Relaxed structures from a DFT study of a free-standing 1.29 nm thick (100) film of NiAl (Pm-3m); 9 atomic layers, both faces Al-terminated, with 6.1 O atoms/nm² adsorbed in an ordered layer on the top face

They can include metastable forms, forms that only their symmetry keeps from distorting, and reference structures, such as a clean host or a free molecule. Many lattices were held, and may come from another functional.

A film (10 Al, 8 Ni and 1 O atoms), relaxed in PBEsol:
19
Lattice="2.8616 2.8616 0 -2.8616 2.8616 0 0 0 26.4" pbc="T T F"
Al -1.426 4.218 7.54
Al 1.435 4.23 7.54
Ni 0.011 2.793 8.883
Ni -0.002 5.654 8.881
Al -1.427 4.222 10.369
Al 1.435 4.225 10.369
Ni 0.003 2.793 11.807
Ni 0.004 5.654 11.807
Al -1.427 4.23 13.231
Al 1.434 4.215 13.231
Ni -0.019 2.791 14.664
Ni 0.024 5.652 14.668
Al 1.43 4.176 16.087
Al -1.432 4.266 16.087
Ni -2.757 2.789 17.547
Ni -0.109 2.789 17.502
Al 1.423 1.454 18.965
Al 1.424 4.123 18.965
O 1.309 2.789 20.126

A film (10 Al, 8 Ni and 1 O atoms), relaxed in PBEsol:
19
Lattice="2.8616 2.8616 0 -2.8616 2.8616 0 0 0 26.4" pbc="T T F"
Al -1.395 1.427 7.525
Al -1.384 4.288 7.524
Ni -2.821 2.862 8.868
Ni 0.04 2.851 8.865
Al -1.395 1.425 10.355
Al -1.392 4.287 10.355
Ni -2.827 2.853 11.794
Ni 0.034 2.855 11.793
Al -1.392 1.422 13.22
Al -1.406 4.283 13.22
Ni 0.03 2.871 14.66
Ni 0.029 5.691 14.653
Al -1.358 1.415 16.079
Al 1.415 1.414 16.079
Ni 0.027 2.95 17.55
Ni 0.028 5.599 17.489
Al -1.308 1.405 18.959
Al 1.362 1.406 18.96
O 0.026 1.252 20.116

A film (10 Al, 8 Ni and 1 O atoms), relaxed in PBEsol:
19
Lattice="2.8616 2.8616 0 -2.8616 2.8616 0 0 0 26.4" pbc="T T F"
Al -1.384 1.421 7.469
Al -1.384 4.27 7.469
Ni -2.821 2.847 8.813
Ni 0.054 2.847 8.81
Al -1.383 1.419 10.303
Al -1.383 4.277 10.303
Ni -2.813 2.85 11.745
Ni 0.048 2.85 11.743
Al -1.383 1.415 13.174
Al -1.382 4.29 13.174
Ni -2.792 2.855 14.611
Ni 0.028 2.856 14.617
Al -1.38 1.384 16.04
Al -1.379 4.332 16.04
Ni -2.703 2.86 17.455
Ni -0.053 2.861 17.511
Al 1.489 1.528 18.925
Al 1.489 4.198 18.925
O 1.627 2.863 20.084

A film (10 Al, 8 Ni and 1 O atoms), relaxed in PBEsol:
19
Lattice="2.8616 2.8616 0 -2.8616 2.8616 0 0 0 26.4" pbc="T T F"
Al -1.41 4.249 7.495
Al 1.428 4.249 7.495
Ni 0.009 2.805 8.836
Ni 0.009 5.693 8.836
Al -1.418 4.249 10.324
Al 1.436 4.249 10.324
Ni 0.009 2.817 11.761
Ni 0.009 5.68 11.761
Al -1.428 4.249 13.187
Al 1.446 4.249 13.187
Ni 0.009 2.839 14.623
Ni 0.009 5.659 14.623
Al -1.377 1.387 16.046
Al -1.467 4.249 16.046
Ni 0.009 2.927 17.485
Ni 0.009 5.571 17.485
Al -1.325 1.387 18.926
Al 1.343 1.387 18.926
O 0.009 1.387 20.093

A film (10 Al, 8 Ni and 1 O atoms), relaxed in r2SCAN:
19
Lattice="2.8616 2.8616 0 -2.8616 2.8616 0 0 0 26.4" pbc="T T F"
Al -1.412 4.249 7.512
Al 1.429 4.249 7.512
Ni 0.009 2.807 8.822
Ni 0.009 5.691 8.822
Al -1.419 4.249 10.321
Al 1.436 4.249 10.321
Ni 0.009 2.818 11.763
Ni 0.009 5.679 11.763
Al -1.43 4.249 13.19
Al 1.448 4.249 13.19
Ni 0.009 2.837 14.625
Ni 0.009 5.661 14.625
Al -1.375 1.387 16.048
Al -1.469 4.249 16.048
Ni 0.009 2.925 17.486
Ni 0.009 5.572 17.486
Al -1.318 1.387 18.923
Al 1.336 1.387 18.923
O 0.009 1.387 20.082
